Relaxed structures: P63/m Ti3Se4(10-10) on Pm-3m YbHg(110)

1 cell of Ti3Se4(10-10) on 2 of YbHg(110), with [0001] along [001]; the film is strained by +4.4% and +1.9% in the plane and −2.2% along its normal. The learned potential PET-MAD placed the film on the substrate, for up to three pairs of terminations. DFT then relaxed up to 6 Å on each side of the interface, with the rest of the substrate held and the rest of the film rigid, and the same atoms of each slab alone.

The interface (10 Hg, 16 Se, 12 Ti and 10 Yb atoms), relaxed in r2SCAN+rVV10:
48
Lattice="3.6372 0 0 0 10.2874 0 0 0 40.96" pbc="T T F"
Yb 0 0.004 6.546
Yb 0 5.147 6.546
Hg 1.815 2.576 6.747
Hg 1.815 7.72 6.747
Hg 1.821 0.004 9.222
Hg 1.821 5.148 9.222
Yb 3.636 2.573 9.361
Yb 3.636 7.716 9.361
Yb 0 0 12.006
Hg 1.819 2.572 12.006
Yb 0 5.144 12.006
Hg 1.819 7.716 12.006
Yb 3.636 7.717 14.461
Yb 3.636 2.596 14.584
Hg 1.817 0.034 14.758
Hg 1.817 5.142 14.875
Hg 1.816 7.727 16.806
Hg 1.818 2.634 17.003
Yb 3.634 10.246 17.442
Yb 3.634 5.267 17.659
Se 3.633 7.842 19.386
Se 1.814 0.627 19.574
Se 1.814 4.377 19.741
Ti 3.633 2.498 19.967
Ti 1.814 6.833 20.934
Ti 3.633 9.694 21.147
Ti 1.814 3.695 22.196
Se 3.633 1.842 22.378
Se 3.633 5.646 22.375
Se 1.814 8.749 22.661
Ti 1.814 6.472 24.048
Se 1.813 4.017 24.813
Se 3.633 7.431 25.57
Ti 3.632 4.977 26.337
Se 3.634 2.694 27.715
Se 1.815 5.773 28.025
Se 1.814 9.554 28.094
Ti 3.631 7.735 28.178
Ti 1.816 1.781 29.263
Ti 3.636 4.558 29.482
Ti 1.816 8.898 30.536
Se 3.631 7.074 30.637
Se 3.633 0.552 30.703
Se 1.816 3.624 31.016
Ti 1.817 1.36 32.447
Se 1.801 9.105 33.197
Se 3.635 2.436 33.98
Ti 3.621 0.094 34.258

The strained slab of P63/m Ti3Se4(10-10) alone (16 Se and 12 Ti atoms), relaxed in r2SCAN+rVV10:
28
Lattice="3.6372 0 0 0 10.2874 0 0 0 28" pbc="T T F"
Se 1.801 0.637 6.647
Se 3.62 7.755 6.585
Se 1.801 4.234 6.916
Ti 3.619 2.404 7.236
Ti 1.801 6.773 8.065
Ti 3.619 9.752 8.195
Ti 1.801 3.68 9.415
Se 3.62 5.62 9.547
Se 3.619 1.82 9.625
Se 1.801 8.753 9.728
Ti 1.802 6.51 11.214
Se 1.801 4.055 11.979
Se 3.62 7.469 12.735
Ti 3.62 5.015 13.503
Se 3.622 2.732 14.88
Se 1.802 5.811 15.191
Ti 3.619 7.773 15.344
Se 1.802 9.592 15.26
Ti 1.803 1.819 16.429
Ti 3.624 4.596 16.648
Ti 1.803 8.936 17.701
Se 3.619 7.112 17.803
Se 3.62 0.59 17.869
Se 1.804 3.662 18.182
Ti 1.805 1.397 19.613
Se 1.789 9.143 20.363
Se 3.622 2.474 21.146
Ti 3.609 0.132 21.424

The interface (10 Hg, 16 Se, 12 Ti and 10 Yb atoms), relaxed in r2SCAN+rVV10:
48
Lattice="3.6372 0 0 0 10.2874 0 0 0 40.96" pbc="T T F"
Yb 0 0.004 6.506
Yb 0 5.147 6.506
Hg 1.815 2.576 6.707
Hg 1.815 7.72 6.707
Hg 1.821 0.004 9.182
Hg 1.821 5.148 9.182
Yb 3.636 2.573 9.321
Yb 3.636 7.716 9.321
Yb 0 0 11.966
Hg 1.819 2.572 11.966
Yb 0 5.144 11.966
Hg 1.819 7.716 11.966
Yb 0.002 2.543 14.412
Yb 0.003 7.718 14.627
Hg 1.821 5.119 14.744
Hg 1.822 0.001 14.825
Hg 1.822 2.708 16.772
Hg 1.825 7.71 17.133
Yb 0.009 0.106 17.58
Yb 0.006 5.104 17.591
Ti 1.832 2.577 19.396
Se 1.83 0.094 19.818
Se 0.013 3.875 20.514
Ti 0.013 1.321 21.264
Se 0.014 9.367 22.758
Se 1.832 2.123 22.998
Se 1.832 5.876 23.106
Ti 0.013 4.042 23.193
Ti 1.832 8.406 24.276
Ti 0.014 0.965 24.512
Ti 1.831 5.252 25.575
Se 0.011 3.432 25.66
Se 0.013 7.215 25.724
Se 1.833 0.009 26.041
Ti 1.831 8.005 27.413
Se 1.83 5.551 28.178
Se 0.012 8.965 28.935
Ti 0.012 6.511 29.702
Se 0.011 4.272 31.188
Se 1.831 0.908 31.25
Se 1.829 7.394 31.369
Ti 0.012 9.338 31.484
Ti 1.829 3.302 32.742
Ti 0.013 6.228 32.843
Ti 1.827 0.311 33.619
Se 0.009 8.792 33.992
Se 0.012 2.091 34.245
Se 1.829 5.279 34.342

The strained slab of P63/m Ti3Se4(10-10) alone (16 Se and 12 Ti atoms), relaxed in r2SCAN+rVV10:
28
Lattice="3.6372 0 0 0 10.2874 0 0 0 28" pbc="T T F"
Ti 1.843 2.59 6.59
Se 1.84 0.243 6.818
Se 0.024 3.912 7.619
Ti 0.021 1.338 8.381
Se 0.021 9.37 9.822
Se 1.84 2.142 10.096
Se 1.84 5.891 10.191
Ti 0.021 4.064 10.277
Ti 1.84 8.421 11.346
Ti 0.022 0.963 11.585
Se 0.019 3.442 12.74
Ti 1.839 5.262 12.654
Se 0.021 7.225 12.803
Se 1.841 0.019 13.12
Ti 1.839 8.015 14.492
Se 1.838 5.561 15.258
Se 0.02 8.975 16.014
Ti 0.019 6.521 16.782
Se 1.839 0.918 18.33
Se 0.018 4.282 18.267
Se 1.837 7.404 18.448
Ti 0.02 9.348 18.563
Ti 1.837 3.312 19.821
Ti 0.021 6.237 19.923
Ti 1.835 0.321 20.698
Se 0.017 8.802 21.071
Se 0.02 2.101 21.325
Se 1.837 5.289 21.422

The interface (10 Hg, 16 Se, 12 Ti and 10 Yb atoms), relaxed in r2SCAN+rVV10:
48
Lattice="3.6372 0 0 0 10.2874 0 0 0 44.8" pbc="T T F"
Yb 0 0.004 7.143
Yb 0 5.147 7.143
Hg 1.815 2.576 7.344
Hg 1.815 7.72 7.344
Hg 1.821 0.004 9.819
Hg 1.821 5.148 9.819
Yb 3.636 2.573 9.958
Yb 3.636 7.716 9.958
Yb 0 0 12.603
Hg 1.819 2.572 12.603
Yb 0 5.144 12.603
Hg 1.819 7.716 12.603
Yb 3.635 2.592 15.198
Yb 3.635 7.724 15.208
Hg 1.817 0.03 15.255
Hg 1.816 5.161 15.335
Hg 1.815 2.544 17.681
Hg 1.815 7.76 17.7
Yb 3.634 0.015 17.951
Yb 3.632 5.123 18.02
Se 1.812 5.555 20.116
Ti 3.63 6.03 21.809
Se 3.628 3.865 23.049
Se 1.81 0.444 23.303
Se 1.81 7.074 23.295
Ti 3.629 8.934 23.607
Ti 1.809 2.883 24.576
Ti 3.629 5.807 24.786
Ti 1.809 10.069 25.803
Se 3.628 1.708 25.996
Se 3.628 8.237 26.027
Se 1.811 4.819 26.297
Ti 1.809 2.529 27.669
Se 1.808 0.074 28.435
Se 3.627 3.488 29.191
Ti 3.627 1.034 29.959
Se 3.629 9.038 31.336
Se 1.809 1.83 31.646
Se 1.808 5.611 31.715
Ti 3.628 3.766 31.837
Ti 1.81 8.089 32.889
Ti 3.63 0.63 33.075
Ti 1.807 4.88 34.033
Se 3.625 3.105 34.341
Se 3.628 6.782 34.446
Se 1.81 10.014 34.628
Ti 1.816 7.953 36.012
Se 3.636 8.165 37.616

The strained slab of P63/m Ti3Se4(10-10) alone (16 Se and 12 Ti atoms), relaxed in r2SCAN+rVV10:
28
Lattice="3.6372 0 0 0 10.2874 0 0 0 30.72" pbc="T T F"
Se 1.804 5.687 6.632
Ti 3.623 5.98 8.208
Se 3.623 3.889 9.545
Se 1.804 0.494 9.846
Se 1.804 7.122 9.784
Ti 3.623 8.998 10.17
Ti 1.804 2.943 11.082
Ti 3.623 5.825 11.276
Ti 1.804 10.107 12.327
Se 3.622 1.763 12.51
Se 3.622 8.268 12.56
Se 1.805 4.884 12.807
Ti 1.803 2.594 14.18
Se 1.802 0.139 14.945
Se 3.621 3.553 15.701
Ti 3.621 1.099 16.469
Se 3.623 9.103 17.846
Se 1.803 1.895 18.157
Se 1.803 5.676 18.226
Ti 3.622 3.831 18.347
Ti 1.804 8.154 19.4
Ti 3.624 0.695 19.585
Ti 1.802 4.945 20.543
Se 3.619 3.17 20.852
Se 3.622 6.847 20.957
Se 1.804 10.079 21.138
Ti 1.81 8.018 22.523
Se 3.63 8.23 24.126
